Relaxed structures from a DFT study of P substituting for Si at the coincidence interface of C54 TiSi2(001) with Si-terminated 3C-SiC(111)

They can include metastable forms and reference structures, such as a clean host or a free molecule. Learned potentials proposed many of the starting structures, and made any amorphous part.

A periodic cell (PSi63Ti32), relaxed in r2SCAN:
96
Lattice="9.5577 0 0 4.7789 8.228 8.5215 4.7789 -8.228 8.5215" pbc="T T T"
Ti 1.88 -0.086 0.499
Ti 6.658 -0.08 0.497
Ti 5.464 -2.145 2.624
Ti 10.243 -2.145 2.632
Si 3.073 -0.811 2.63
Si 7.854 -0.808 2.626
Si 5.462 0.638 2.625
Si 10.246 0.639 2.633
Ti 3.07 1.969 2.623
Ti 7.852 1.968 2.623
Si 4.284 -2.857 4.748
Ti 6.658 -4.203 4.757
Ti 11.455 -4.21 4.812
Si 9.038 -2.864 4.752
Si 6.657 -1.417 4.755
Si 11.441 -1.424 4.767
Ti 4.268 -0.08 4.758
Ti 9.048 -0.083 4.76
Si 11.438 1.245 4.758
Si 6.658 1.251 4.756
Si 4.264 2.691 4.76
Si 9.045 2.693 4.756
Ti 6.659 4.031 4.759
Ti 11.433 4.028 4.756
Ti 5.432 -6.243 6.89
Ti 10.27 -6.243 6.888
P 12.63 -4.958 6.888
Si 7.851 -4.927 6.889
Si 5.513 -3.439 6.886
Si 10.188 -3.438 6.895
Ti 12.629 -2.197 6.889
Ti 7.85 -2.139 6.889
Si 5.46 -0.805 6.886
Si 10.243 -0.804 6.892
Si 7.85 0.638 6.89
Si 12.629 0.627 6.89
Ti 5.461 1.966 6.888
Ti 10.241 1.966 6.888
Si 7.852 3.303 6.889
Si 12.631 3.304 6.889
Si 5.462 4.75 6.891
Si 10.239 4.75 6.889
Ti 7.851 6.08 6.888
Ti 12.63 6.074 6.889
Si 9.043 -6.984 9.01
Si 13.833 -7.018 9.03
Si 6.65 -5.538 9.013
Si 11.412 -5.532 9.04
Ti 9.044 -4.203 9.025
Ti 13.804 -4.211 8.969
Si 6.664 -2.864 9.026
Si 11.418 -2.858 9.03
Si 9.042 -1.417 9.025
Si 13.817 -1.424 9.014
Ti 6.654 -0.084 9.022
Ti 11.434 -0.08 9.024
Si 13.822 1.245 9.02
Si 9.044 1.251 9.022
Si 6.655 2.692 9.024
Si 11.436 2.691 9.02
Ti 9.044 4.031 9.022
Ti 13.827 4.028 9.025
Si 6.657 5.36 9.023
Si 11.435 5.362 9.017
Si 9.044 6.808 9.022
Si 13.826 6.803 9.019
Si 15.013 -4.921 11.135
Si 12.633 -3.476 11.14
Ti 15.016 -2.144 11.145
Si 12.63 -0.811 11.149
Si 15.013 0.639 11.148
Si 10.249 3.31 11.139
Si 12.63 4.749 11.149
Si 10.233 -4.918 11.16
Si 7.85 -3.479 11.153
Ti 10.238 -2.145 11.153
Si 7.849 -0.807 11.152
Si 10.239 0.637 11.156
Ti 7.85 1.968 11.154
Ti 12.631 1.969 11.154
Si 15.027 3.307 11.165
Si 7.847 4.753 11.162
Si 9.046 -2.866 13.282
Si 13.824 -2.868 13.276
Si 11.435 -1.42 13.28
Si 16.211 -1.425 13.282
Ti 9.044 -0.08 13.284
Ti 13.823 -0.086 13.282
Si 11.438 1.243 13.289
Si 16.205 1.211 13.269
Si 9.068 2.696 13.261
Si 13.829 2.69 13.289
Si 10.244 -0.812 15.409
Si 15.016 -0.811 15.412
Si 12.63 0.632 15.412
Si 17.408 0.614 15.412

A periodic cell (C28PSi69Ti21), relaxed in r2SCAN with the first 23 atoms held:
119
Lattice="7.1153 4.1324 0 -7.1577 4.1324 0 -0.29 -1.2874 25.1803" pbc="T T T"
Si -1.06 2.913 21.237
Si 0.956 5.28 21.221
Si -0.024 -0.039 21.256
Si 2.013 2.316 21.264
Si -4.133 3.515 21.3
Si 4.022 4.667 21.301
Si -2.12 5.855 21.264
C 3.356 1.147 21.791
C 0.277 1.771 21.862
C -2.76 2.281 21.937
C -5.852 2.922 21.937
C 5.426 3.492 21.93
C 2.333 4.121 21.936
C -0.731 4.649 21.858
Ti -1.344 1.059 23.666
Si -1.376 4.418 23.725
Si 1.046 -0.406 23.824
Si 0.933 2.021 23.757
Si 5.71 2.688 23.832
Si -3.173 2.805 23.844
Si 2.775 3.618 23.831
Ti 0.907 5.341 23.764
Ti 3.352 1.139 23.972
Ti 0.071 4.501 0.623
Si -2.317 3.008 0.744
Ti -4.602 4.473 0.744
Ti 4.754 4.517 0.741
Si 0.129 1.761 0.777
Si 2.49 5.971 0.757
Si 0.014 7.24 0.801
Si 2.4 3.077 0.895
Si -2.264 5.926 0.893
Ti 0.109 0.366 2.921
Si -2.224 1.749 2.918
Si 2.499 1.731 2.924
Si -4.715 3.109 2.92
Si 0.047 3.116 2.862
Si 4.83 3.139 2.926
Ti -2.292 4.468 2.91
Ti 2.455 4.529 2.924
Si 0.118 5.878 2.871
Si -1.108 1.033 5.028
Ti 1.282 2.436 5.029
Ti -3.46 2.456 5.048
Si -5.808 3.817 5.048
Si 3.678 3.819 5.044
Si -1.05 3.866 5.024
Ti -1.101 6.568 5.032
Si -3.506 5.184 5.055
Si 1.237 5.183 5.057
Ti -1.091 2.452 7.105
Si 1.331 3.826 7.144
Si 3.656 5.178 7.14
Si 1.294 1.005 7.168
Ti 3.688 2.451 7.202
Si 6.104 3.845 7.157
Si -3.466 3.863 7.204
Si -1.172 5.187 7.182
Ti 1.252 6.571 7.229
Si 0.202 1.906 9.128
Si -2.249 3.084 9.237
Ti 4.884 4.521 9.249
Ti 0.146 4.526 9.273
Si 2.557 5.821 9.259
Si 2.445 3.108 9.366
Si -2.26 5.968 9.409
Si -0.052 7.199 9.44
Ti -4.683 4.48 9.492
Si 0.345 0.643 11.133
Si -2.375 1.685 11.382
Si 0.087 3.16 11.401
Ti -2.254 4.368 11.382
Si 3.05 2.032 11.459
Si 0.047 5.668 11.514
P -4.315 2.943 11.571
Ti 2.397 4.518 11.564
Ti 5.374 3.336 11.792
Si 0.006 -0.05 13.691
Si 2.034 2.296 13.665
Si -1.067 2.955 13.686
Si 4.06 4.725 13.716
Si -2.13 5.73 13.725
Si -4.135 3.472 13.791
Si 0.909 5.301 13.772
C 0.304 1.731 14.289
C 5.389 3.457 14.251
C 2.329 4.104 14.274
C -2.745 2.327 14.394
C -5.833 2.914 14.395
C -0.728 4.668 14.439
C -3.824 5.24 14.417
Si 0.304 1.724 16.214
Si 5.388 3.483 16.196
Si 2.326 4.093 16.212
Si -2.758 2.317 16.265
Si -5.833 2.913 16.269
Si -0.741 4.672 16.288
Si -3.808 5.26 16.277
C -1.394 1.12 16.834
C 3.691 2.917 16.837
C 1.653 0.547 16.882
C -4.463 1.719 16.862
C 0.635 3.491 16.851
C -2.442 4.085 16.895
C -0.416 6.455 16.866
Si -1.397 1.126 18.74
Si 3.693 2.913 18.747
Si 0.628 3.487 18.741
Si 1.664 0.551 18.769
Si -4.452 1.721 18.756
Si -2.445 4.088 18.771
Si -0.417 6.462 18.75
C -0.033 -0.037 19.374
C 1.988 2.335 19.364
C -1.082 2.897 19.352
C -4.139 3.478 19.39
C 4.027 4.672 19.39
C 0.956 5.269 19.358
C -2.097 5.869 19.366

A periodic cell (C28PSi69Ti21), relaxed in r2SCAN with the first 23 atoms held:
119
Lattice="7.1153 4.1324 0 -7.1577 4.1324 0 -0.29 -1.2874 25.1803" pbc="T T T"
Si -1.06 2.913 21.237
Si 0.956 5.28 21.221
Si -0.024 -0.039 21.256
Si 2.013 2.316 21.264
Si -4.133 3.515 21.3
Si 4.022 4.667 21.301
Si -2.12 5.855 21.264
C 3.356 1.147 21.791
C 0.277 1.771 21.862
C -2.76 2.281 21.937
C -5.852 2.922 21.937
C 5.426 3.492 21.93
C 2.333 4.121 21.936
C -0.731 4.649 21.858
Ti -1.344 1.059 23.666
Si -1.376 4.418 23.725
Si 1.046 -0.406 23.824
Si 0.933 2.021 23.757
Si 5.71 2.688 23.832
Si -3.173 2.805 23.844
Si 2.775 3.618 23.831
Ti 0.907 5.341 23.764
Ti 3.352 1.139 23.972
Ti 0.067 4.502 0.622
Si -2.32 3.01 0.744
Ti -4.604 4.475 0.744
Ti 4.751 4.518 0.74
Si 0.127 1.762 0.777
Si 2.486 5.972 0.757
Si 0.011 7.242 0.801
Si 2.396 3.078 0.893
Si -2.266 5.928 0.894
Ti 0.098 0.37 2.921
Si 2.489 1.733 2.922
Si -2.235 1.75 2.918
Si -4.725 3.114 2.919
Si 0.038 3.119 2.861
Si 4.819 3.142 2.926
Ti -2.302 4.47 2.912
Ti 2.445 4.532 2.923
Si 0.107 5.88 2.87
Si -1.12 1.044 5.03
Ti 1.271 2.443 5.024
Ti -3.474 2.459 5.047
Si -5.821 3.825 5.045
Si 3.665 3.831 5.044
Si -1.06 3.859 5.027
Ti -1.113 6.57 5.032
Si -3.517 5.188 5.052
Si 1.224 5.187 5.054
Ti -1.106 2.45 7.126
Si 1.307 3.836 7.144
Si 6.083 3.85 7.149
Si 3.624 5.191 7.148
Si 1.266 1.015 7.161
Ti 3.662 2.458 7.191
Si -3.485 3.866 7.202
Si -1.183 5.184 7.175
Ti 1.237 6.579 7.219
Si 0.205 1.914 9.159
Ti 4.862 4.521 9.243
Si -2.295 3.086 9.264
Si 2.421 3.137 9.328
Ti 0.112 4.519 9.286
Si 2.523 5.88 9.293
Ti -4.696 4.549 9.447
Si -2.253 5.965 9.357
Si -0.082 7.182 9.4
Si 0.332 0.58 11.14
Si -2.462 1.671 11.377
Si 0.016 3.172 11.421
Ti -2.345 4.441 11.389
P 3.031 2.072 11.5
Si -4.471 2.959 11.498
Ti 2.37 4.482 11.526
Si 0.057 5.699 11.516
Ti 5.306 3.302 11.779
Si 0.007 -0.057 13.688
Si 2.054 2.274 13.673
Si -1.047 2.954 13.688
Si 4.058 4.738 13.7
Si -4.129 3.485 13.773
Si 0.921 5.301 13.764
Si -2.102 5.731 13.757
C 0.319 1.72 14.287
C 5.391 3.463 14.25
C 2.337 4.09 14.256
C -2.734 2.333 14.383
C -5.832 2.911 14.399
C -0.708 4.662 14.449
C -3.808 5.246 14.428
Si 0.313 1.718 16.217
Si 5.392 3.485 16.198
Si 2.332 4.086 16.208
Si -2.752 2.317 16.257
Si -5.83 2.91 16.269
Si -0.731 4.669 16.293
Si -3.8 5.259 16.282
C -1.389 1.12 16.833
C 3.696 2.916 16.84
C 1.661 0.544 16.885
C -4.457 1.715 16.854
C 0.643 3.486 16.852
C -2.435 4.082 16.896
C -0.413 6.453 16.869
Si -1.395 1.126 18.74
Si 3.696 2.913 18.748
Si 0.633 3.484 18.742
Si 1.668 0.549 18.77
Si -4.449 1.719 18.752
Si -2.441 4.086 18.771
Si -0.415 6.461 18.751
C -0.031 -0.038 19.374
C 1.992 2.333 19.366
C -1.079 2.897 19.353
C -4.136 3.475 19.389
C 4.03 4.671 19.39
C 0.959 5.268 19.357
C -2.095 5.868 19.367

A periodic cell (C28PSi69Ti21), relaxed in r2SCAN with the first 23 atoms held:
119
Lattice="7.1153 4.1324 0 -7.1577 4.1324 0 -0.29 -1.2874 25.1803" pbc="T T T"
Si -1.06 2.913 21.237
Si 0.956 5.28 21.221
Si -0.024 -0.039 21.256
Si 2.013 2.316 21.264
Si -4.133 3.515 21.3
Si 4.022 4.667 21.301
Si -2.12 5.855 21.264
C 3.356 1.147 21.791
C 0.277 1.771 21.862
C -2.76 2.281 21.937
C -5.852 2.922 21.937
C 5.426 3.492 21.93
C 2.333 4.121 21.936
C -0.731 4.649 21.858
Ti -1.344 1.059 23.666
Si -1.376 4.418 23.725
Si 1.046 -0.406 23.824
Si 0.933 2.021 23.757
Si 5.71 2.688 23.832
Si -3.173 2.805 23.844
Si 2.775 3.618 23.831
Ti 0.907 5.341 23.764
Ti 3.352 1.139 23.972
Ti 0.07 4.498 0.624
Si -2.316 3.006 0.745
Ti -4.602 4.47 0.745
Ti 4.754 4.513 0.742
Si 0.13 1.757 0.778
Si 2.489 5.967 0.757
Si 0.012 7.236 0.802
Si 2.4 3.074 0.896
Si -2.264 5.923 0.894
Ti 0.114 0.362 2.924
Si -2.221 1.743 2.918
Si 2.502 1.726 2.926
Si -4.712 3.106 2.923
Si 0.051 3.112 2.864
Si 4.833 3.134 2.928
Ti -2.288 4.463 2.914
Ti 2.458 4.525 2.926
Si 0.122 5.874 2.873
Si -1.105 1.031 5.029
Ti -3.458 2.443 5.048
Ti 1.285 2.433 5.03
Si 3.684 3.816 5.046
Si -1.045 3.851 5.03
Ti -1.1 6.555 5.035
Si -5.808 3.803 5.051
Si -3.503 5.174 5.055
Si 1.237 5.177 5.064
Ti -1.082 2.435 7.12
Si 3.643 5.17 7.148
Si 1.3 1.002 7.151
Ti 3.693 2.443 7.199
Si -3.448 3.843 7.196
Si 1.328 3.823 7.159
Si 6.102 3.834 7.15
Si -1.152 5.166 7.191
Ti 1.258 6.559 7.247
Si 0.224 1.85 9.14
Ti 4.869 4.496 9.243
Si -2.271 3.052 9.257
Ti 0.146 4.496 9.325
Si 2.578 5.851 9.321
Si 2.452 3.104 9.359
Ti -4.662 4.496 9.414
Si -2.252 5.941 9.38
Si -0.064 7.244 9.396
Si 0.499 0.563 11.184
Si -2.421 1.628 11.393
Si 3.146 1.997 11.418
Si 0.114 3.029 11.407
Ti -2.15 4.368 11.393
Si -4.371 2.999 11.504
P 0.069 5.599 11.539
Ti 2.38 4.451 11.596
Ti 5.473 3.29 11.765
Si 0.017 -0.036 13.708
Si 2.032 2.307 13.651
Si -1.063 2.95 13.693
Si 4.07 4.737 13.691
Si -2.148 5.746 13.745
Si -4.137 3.481 13.774
Si 0.901 5.315 13.775
C 2.328 4.116 14.248
C 0.31 1.74 14.3
C 5.392 3.467 14.25
C -2.743 2.332 14.391
C -5.84 2.914 14.403
C -0.731 4.675 14.431
C -3.835 5.255 14.418
Si 0.306 1.728 16.22
Si 5.389 3.489 16.196
Si 2.326 4.099 16.203
Si -2.758 2.32 16.259
Si -5.836 2.913 16.273
Si -0.743 4.677 16.286
Si -3.813 5.268 16.275
C -1.394 1.125 16.835
C 3.689 2.924 16.834
C 0.635 3.497 16.847
C 1.652 0.549 16.884
C -4.463 1.721 16.859
C -2.445 4.09 16.89
C -0.419 6.457 16.87
Si -1.398 1.129 18.741
Si 3.692 2.917 18.746
Si 0.629 3.49 18.74
Si 1.664 0.552 18.77
Si -4.452 1.722 18.754
Si -2.446 4.09 18.768
Si -0.419 6.464 18.752
C -0.034 -0.036 19.374
C 1.988 2.337 19.363
C -1.082 2.901 19.351
C -4.139 3.479 19.389
C 4.027 4.674 19.39
C 0.956 5.271 19.358
C -2.099 5.871 19.366

A periodic cell (C28PSi69Ti21), relaxed in r2SCAN with the first 23 atoms held:
119
Lattice="7.1153 4.1324 0 -7.1577 4.1324 0 -0.29 -1.2874 25.1803" pbc="T T T"
Si -1.06 2.913 21.237
Si 0.956 5.28 21.221
Si -0.024 -0.039 21.256
Si 2.013 2.316 21.264
Si -4.133 3.515 21.3
Si 4.022 4.667 21.301
Si -2.12 5.855 21.264
C 3.356 1.147 21.791
C 0.277 1.771 21.862
C -2.76 2.281 21.937
C -5.852 2.922 21.937
C 5.426 3.492 21.93
C 2.333 4.121 21.936
C -0.731 4.649 21.858
Ti -1.344 1.059 23.666
Si -1.376 4.418 23.725
Si 1.046 -0.406 23.824
Si 0.933 2.021 23.757
Si 5.71 2.688 23.832
Si -3.173 2.805 23.844
Si 2.775 3.618 23.831
Ti 0.907 5.341 23.764
Ti 3.352 1.139 23.972
Ti 0.049 4.481 0.624
Si -2.337 2.991 0.743
Ti -4.621 4.457 0.747
Ti 4.736 4.5 0.741
Si 0.112 1.744 0.781
Si 2.469 5.952 0.761
Si -0.005 7.222 0.802
Si 2.381 3.062 0.893
Si -2.282 5.91 0.898
Ti 0.065 0.346 2.926
Si -2.267 1.727 2.923
Si 2.453 1.711 2.926
Si -4.76 3.089 2.92
Si 0.003 3.094 2.864
Si 4.786 3.118 2.93
Ti -2.335 4.446 2.915
Ti 2.412 4.508 2.928
Si 0.075 5.857 2.877
Si -1.169 0.999 5.036
Ti -3.52 2.413 5.048
Ti 1.224 2.401 5.029
Si -5.867 3.78 5.05
Si -1.109 3.818 5.037
Ti -1.16 6.527 5.041
Si 3.624 3.787 5.054
Si 1.175 5.142 5.061
Si -3.566 5.151 5.052
Ti -1.161 2.396 7.135
Si 1.209 0.968 7.154
Ti 3.609 2.413 7.212
Si -3.543 3.816 7.185
Si 1.238 3.784 7.156
Si 6.014 3.805 7.171
Si -1.243 5.138 7.189
Si 3.548 5.146 7.151
Ti 1.158 6.532 7.232
Si 0.142 1.789 9.177
Si -2.391 3.022 9.229
Ti 0.02 4.42 9.302
Ti 4.734 4.463 9.262
Si 2.394 5.797 9.293
Si 2.341 3.056 9.364
Ti -4.739 4.453 9.409
Si -2.34 5.901 9.415
Si -0.152 7.188 9.445
Si 0.527 0.508 11.24
P -2.547 1.559 11.372
Si 3.077 1.967 11.415
Si 0.041 3.048 11.435
Ti -2.298 4.252 11.407
Si -4.499 2.925 11.477
Si 0.036 5.625 11.515
Ti 2.338 4.433 11.589
Ti 5.39 3.308 11.751
Si 0.053 -0.033 13.7
Si 2.061 2.305 13.666
Si -1.006 2.97 13.71
Si 4.074 4.744 13.699
Si -2.097 5.749 13.718
Si -4.099 3.498 13.756
Si 0.936 5.324 13.768
C 5.421 3.482 14.226
C 0.341 1.741 14.314
C 2.355 4.117 14.261
C -2.707 2.339 14.367
C -5.801 2.927 14.402
C -0.698 4.687 14.445
C -3.791 5.264 14.413
Si 0.329 1.732 16.227
Si -2.735 2.326 16.25
Si 5.409 3.498 16.189
Si 2.346 4.103 16.206
Si -5.81 2.923 16.271
Si -0.72 4.686 16.29
Si -3.787 5.273 16.272
C -1.375 1.13 16.832
C 3.711 2.928 16.832
C 1.677 0.556 16.886
C -4.441 1.727 16.854
C 0.655 3.503 16.852
C -2.423 4.093 16.889
C -0.397 6.467 16.865
Si -1.387 1.132 18.739
Si 3.705 2.92 18.745
Si 0.64 3.494 18.742
Si -0.406 6.47 18.75
Si 1.678 0.556 18.77
Si -4.439 1.726 18.753
Si -2.434 4.092 18.768
C -0.023 -0.031 19.373
C 1.999 2.34 19.364
C -1.073 2.903 19.35
C -4.128 3.481 19.389
C 4.037 4.677 19.389
C 0.967 5.275 19.356
C -2.088 5.874 19.364

A periodic cell (C28PSi69Ti21), relaxed in r2SCAN with the first 23 atoms held:
119
Lattice="7.1153 4.1324 0 -7.1577 4.1324 0 -0.29 -1.2874 25.1803" pbc="T T T"
Si -1.06 2.913 21.237
Si 0.956 5.28 21.221
Si -0.024 -0.039 21.256
Si 2.013 2.316 21.264
Si -4.133 3.515 21.3
Si 4.022 4.667 21.301
Si -2.12 5.855 21.264
C 3.356 1.147 21.791
C 0.277 1.771 21.862
C -2.76 2.281 21.937
C -5.852 2.922 21.937
C 5.426 3.492 21.93
C 2.333 4.121 21.936
C -0.731 4.649 21.858
Ti -1.344 1.059 23.666
Si -1.376 4.418 23.725
Si 1.046 -0.406 23.824
Si 0.933 2.021 23.757
Si 5.71 2.688 23.832
Si -3.173 2.805 23.844
Si 2.775 3.618 23.831
Ti 0.907 5.341 23.764
Ti 3.352 1.139 23.972
Ti 0.059 4.493 0.623
Si -2.328 3.001 0.743
Ti -4.612 4.467 0.745
Ti 4.745 4.511 0.739
Si 0.121 1.753 0.78
Si 2.479 5.963 0.758
Si 0.003 7.235 0.802
Si 2.389 3.073 0.892
Si -2.272 5.92 0.894
Ti 0.081 0.36 2.93
Si -2.251 1.741 2.922
Si 2.467 1.725 2.923
Si -4.741 3.103 2.919
Si 0.018 3.108 2.864
Si 4.802 3.133 2.921
Ti -2.317 4.458 2.911
Ti 2.426 4.522 2.925
Si 0.093 5.871 2.873
Si -1.146 1.031 5.041
Ti -3.496 2.438 5.048
Ti 1.249 2.43 5.029
Si -1.081 3.839 5.039
Si 3.651 3.811 5.038
Si -3.539 5.179 5.035
Ti -1.138 6.552 5.029
Si -5.845 3.796 5.051
Si 1.194 5.167 5.06
Si 1.244 0.988 7.144
Si 3.537 5.143 7.128
Ti -1.154 2.425 7.171
Ti 3.631 2.436 7.191
Si 1.264 3.812 7.163
Si 6.041 3.824 7.155
Si -3.507 3.854 7.175
Si -1.215 5.183 7.167
Ti 1.198 6.559 7.245
Si 0.218 1.791 9.171
P -2.389 3.015 9.216
Ti 4.788 4.528 9.219
Ti 0.009 4.424 9.298
Si 2.439 5.813 9.329
Si 2.379 3.085 9.366
Ti -4.686 4.467 9.409
Si -2.32 6.004 9.382
Si -0.116 7.226 9.435
Si 0.527 0.528 11.241
Ti -2.242 4.312 11.276
Si -2.487 1.615 11.408
Si 3.104 1.973 11.414
Si 0.075 3.053 11.44
Si -4.46 2.977 11.52
Si 0.099 5.65 11.512
Ti 2.361 4.422 11.613
Ti 5.412 3.301 11.747
Si 0.038 -0.049 13.708
Si 2.051 2.297 13.661
Si -1.018 2.948 13.701
Si 4.085 4.738 13.695
Si -2.106 5.747 13.715
Si -4.127 3.486 13.778
Si 0.928 5.314 13.777
C 5.412 3.465 14.245
C 0.333 1.728 14.314
C 2.352 4.111 14.256
C -2.717 2.34 14.376
C -5.818 2.912 14.422
C -0.712 4.671 14.431
C -3.8 5.255 14.407
Si 0.322 1.724 16.226
Si 5.403 3.486 16.195
Si 2.342 4.096 16.204
Si -2.74 2.322 16.254
Si -5.82 2.913 16.282
Si -0.729 4.676 16.284
Si -3.793 5.267 16.27
C -1.381 1.123 16.834
C 3.704 2.921 16.834
C 0.65 3.496 16.848
C 1.671 0.549 16.888
C -4.445 1.719 16.858
C -2.429 4.088 16.89
C -0.405 6.456 16.871
Si -1.39 1.128 18.74
Si 3.7 2.915 18.746
Si 0.637 3.49 18.74
Si 1.674 0.552 18.771
Si -4.442 1.721 18.754
Si -2.438 4.089 18.768
Si -0.411 6.463 18.752
C -0.026 -0.036 19.374
C 1.995 2.337 19.364
C -1.075 2.9 19.35
C -4.131 3.478 19.39
C 4.035 4.673 19.391
C 0.964 5.271 19.357
C -2.092 5.87 19.366

A periodic cell (C28PSi69Ti21), relaxed in r2SCAN with the first 23 atoms held:
119
Lattice="7.1153 4.1324 0 -7.1577 4.1324 0 -0.29 -1.2874 25.1803" pbc="T T T"
Si -1.06 2.913 21.237
Si 0.956 5.28 21.221
Si -0.024 -0.039 21.256
Si 2.013 2.316 21.264
Si -4.133 3.515 21.3
Si 4.022 4.667 21.301
Si -2.12 5.855 21.264
C 3.356 1.147 21.791
C 0.277 1.771 21.862
C -2.76 2.281 21.937
C -5.852 2.922 21.937
C 5.426 3.492 21.93
C 2.333 4.121 21.936
C -0.731 4.649 21.858
Ti -1.344 1.059 23.666
Si -1.376 4.418 23.725
Si 1.046 -0.406 23.824
Si 0.933 2.021 23.757
Si 5.71 2.688 23.832
Si -3.173 2.805 23.844
Si 2.775 3.618 23.831
Ti 0.907 5.341 23.764
Ti 3.352 1.139 23.972
Ti 0.082 4.511 0.622
Si -2.305 3.017 0.744
Ti -4.592 4.481 0.74
Ti 4.764 4.525 0.741
Si 0.138 1.769 0.774
Si 2.5 5.979 0.754
Si 0.023 7.248 0.802
Si 2.41 3.085 0.893
Si -2.254 5.934 0.891
Ti 0.135 0.378 2.919
Si 2.525 1.739 2.917
Si -2.199 1.758 2.915
Si -4.688 3.12 2.918
Si 0.073 3.128 2.86
Si 4.856 3.148 2.925
Ti -2.266 4.478 2.91
Ti 2.482 4.539 2.92
Si 0.143 5.888 2.869
Si -1.074 1.057 5.029
Ti -3.429 2.468 5.044
Ti 1.316 2.454 5.019
Si -5.778 3.833 5.04
Si 3.711 3.842 5.043
Si -1.018 3.875 5.025
Si -3.473 5.202 5.045
Ti -1.069 6.582 5.031
Si 1.268 5.195 5.051
Si 1.332 1.033 7.149
Ti -1.042 2.469 7.121
Si 1.386 3.845 7.138
Si 3.696 5.199 7.15
Ti 3.733 2.468 7.191
Si -3.419 3.88 7.183
Si 6.143 3.862 7.15
Si -1.122 5.199 7.178
Ti 1.308 6.582 7.21
Si 0.277 1.917 9.138
Si -2.273 3.097 9.242
Si 2.527 3.137 9.346
Ti 0.198 4.543 9.273
Ti 4.943 4.551 9.261
Si 2.601 5.884 9.304
Ti -4.64 4.533 9.409
Si -2.213 5.979 9.401
Si -0.014 7.201 9.366
Si 0.432 0.576 11.095
Si -2.392 1.701 11.437
P 0.148 3.332 11.395
Ti -2.135 4.374 11.388
Si 3.093 2.004 11.458
Si -4.383 3.028 11.502
Si 0.159 5.774 11.518
Ti 2.421 4.494 11.559
Ti 5.402 3.349 11.791
Si -0.004 -0.055 13.702
Si 2.036 2.276 13.664
Si -1.126 2.927 13.669
Si 4.042 4.73 13.721
Si -2.142 5.739 13.73
Si -4.153 3.476 13.794
Si 0.907 5.301 13.786
C 0.287 1.734 14.265
C 5.376 3.461 14.256
C 2.317 4.092 14.269
C -2.777 2.319 14.424
C -5.852 2.909 14.417
C -0.742 4.652 14.415
C -3.828 5.242 14.431
Si 0.291 1.726 16.204
Si 5.378 3.483 16.2
Si 2.316 4.089 16.214
Si -2.775 2.312 16.277
Si -5.846 2.909 16.28
Si -0.754 4.664 16.276
Si -3.816 5.26 16.282
C -1.403 1.118 16.837
C 3.682 2.917 16.843
C 0.623 3.489 16.846
C 1.641 0.548 16.881
C -4.478 1.713 16.872
C -2.451 4.082 16.899
C -0.43 6.447 16.867
Si -1.402 1.125 18.741
Si 3.687 2.913 18.75
Si 0.621 3.485 18.739
Si 1.656 0.551 18.767
Si -4.46 1.718 18.76
Si -2.45 4.087 18.773
Si -0.425 6.458 18.75
C -0.039 -0.04 19.374
C 1.982 2.335 19.365
C -1.088 2.896 19.354
C -4.145 3.477 19.39
C 4.023 4.671 19.393
C 0.949 5.266 19.36
C -2.104 5.868 19.369

A periodic cell (C28PSi69Ti21), relaxed in r2SCAN with the first 23 atoms held:
119
Lattice="7.1153 4.1324 0 -7.1577 4.1324 0 -0.29 -1.2874 25.1803" pbc="T T T"
Si -1.06 2.913 21.237
Si 0.956 5.28 21.221
Si -0.024 -0.039 21.256
Si 2.013 2.316 21.264
Si -4.133 3.515 21.3
Si 4.022 4.667 21.301
Si -2.12 5.855 21.264
C 3.356 1.147 21.791
C 0.277 1.771 21.862
C -2.76 2.281 21.937
C -5.852 2.922 21.937
C 5.426 3.492 21.93
C 2.333 4.121 21.936
C -0.731 4.649 21.858
Ti -1.344 1.059 23.666
Si -1.376 4.418 23.725
Si 1.046 -0.406 23.824
Si 0.933 2.021 23.757
Si 5.71 2.688 23.832
Si -3.173 2.805 23.844
Si 2.775 3.618 23.831
Ti 0.907 5.341 23.764
Ti 3.352 1.139 23.972
Ti 0.064 4.491 0.622
Si -2.323 3.001 0.744
Ti -4.608 4.466 0.745
Ti 4.748 4.509 0.742
Si 0.125 1.753 0.778
Si 2.483 5.962 0.756
Si 0.007 7.232 0.799
Si 2.394 3.07 0.893
Si -2.269 5.918 0.894
Ti 0.098 0.356 2.922
Si -2.234 1.738 2.92
Si 2.485 1.721 2.923
Si -4.722 3.1 2.919
Si 0.038 3.106 2.863
Si 4.817 3.129 2.926
Ti -2.301 4.456 2.915
Ti 2.446 4.52 2.923
Si 0.107 5.867 2.866
Si -1.126 1.016 5.035
Ti -3.476 2.431 5.048
Ti 1.267 2.418 5.03
Si -5.828 3.782 5.036
Si -1.063 3.838 5.032
Si 3.664 3.807 5.045
Si -3.521 5.17 5.048
Ti -1.118 6.541 5.026
Si 1.215 5.17 5.05
Si 1.279 0.986 7.143
Ti -1.089 2.427 7.143
Si 1.349 3.84 7.129
Si 6.08 3.791 7.134
Ti 3.666 2.431 7.197
Si -3.478 3.847 7.185
Si -1.182 5.16 7.188
Si 3.633 5.163 7.152
Ti 1.243 6.552 7.24
P 0.215 1.863 9.093
Si -2.371 3.076 9.243
Ti 4.919 4.518 9.236
Ti 0.112 4.43 9.279
Si 2.527 5.805 9.326
Si 2.447 3.103 9.355
Ti -4.721 4.49 9.413
Si -2.281 5.945 9.399
Si -0.055 7.119 9.452
Si 0.329 0.643 11.104
Si -2.452 1.639 11.382
Si 3.058 1.977 11.417
Si 0.044 3.108 11.445
Ti -2.251 4.34 11.393
Si -4.435 2.95 11.499
Si 0.074 5.65 11.507
Ti 2.363 4.423 11.62
Ti 5.387 3.313 11.769
Si 0.013 -0.048 13.685
Si 2.038 2.31 13.664
Si -1.046 2.966 13.71
Si 4.074 4.742 13.702
Si -2.121 5.746 13.73
Si -4.134 3.487 13.776
Si 0.916 5.319 13.777
C 5.394 3.467 14.249
C 0.315 1.735 14.296
C 2.341 4.119 14.261
C -2.734 2.341 14.387
C -5.832 2.922 14.409
C -0.72 4.682 14.446
C -3.817 5.259 14.412
Si 0.311 1.728 16.217
Si 5.393 3.491 16.196
Si 2.333 4.101 16.207
Si -2.752 2.325 16.26
Si -5.83 2.92 16.274
Si -0.736 4.683 16.292
Si -3.804 5.271 16.273
C -1.389 1.127 16.834
C 3.695 2.925 16.837
C 0.641 3.498 16.848
C 1.66 0.554 16.885
C -4.457 1.725 16.86
C -2.438 4.093 16.893
C -0.413 6.463 16.873
Si -1.395 1.131 18.74
Si 3.695 2.918 18.747
Si 0.632 3.491 18.74
Si 1.668 0.555 18.77
Si -4.449 1.724 18.755
Si -2.443 4.092 18.77
Si -0.415 6.467 18.753
C -0.031 -0.033 19.375
C 1.991 2.339 19.365
C -1.08 2.902 19.351
C -4.136 3.48 19.39
C 4.03 4.675 19.391
C 0.959 5.272 19.358
C -2.096 5.873 19.367
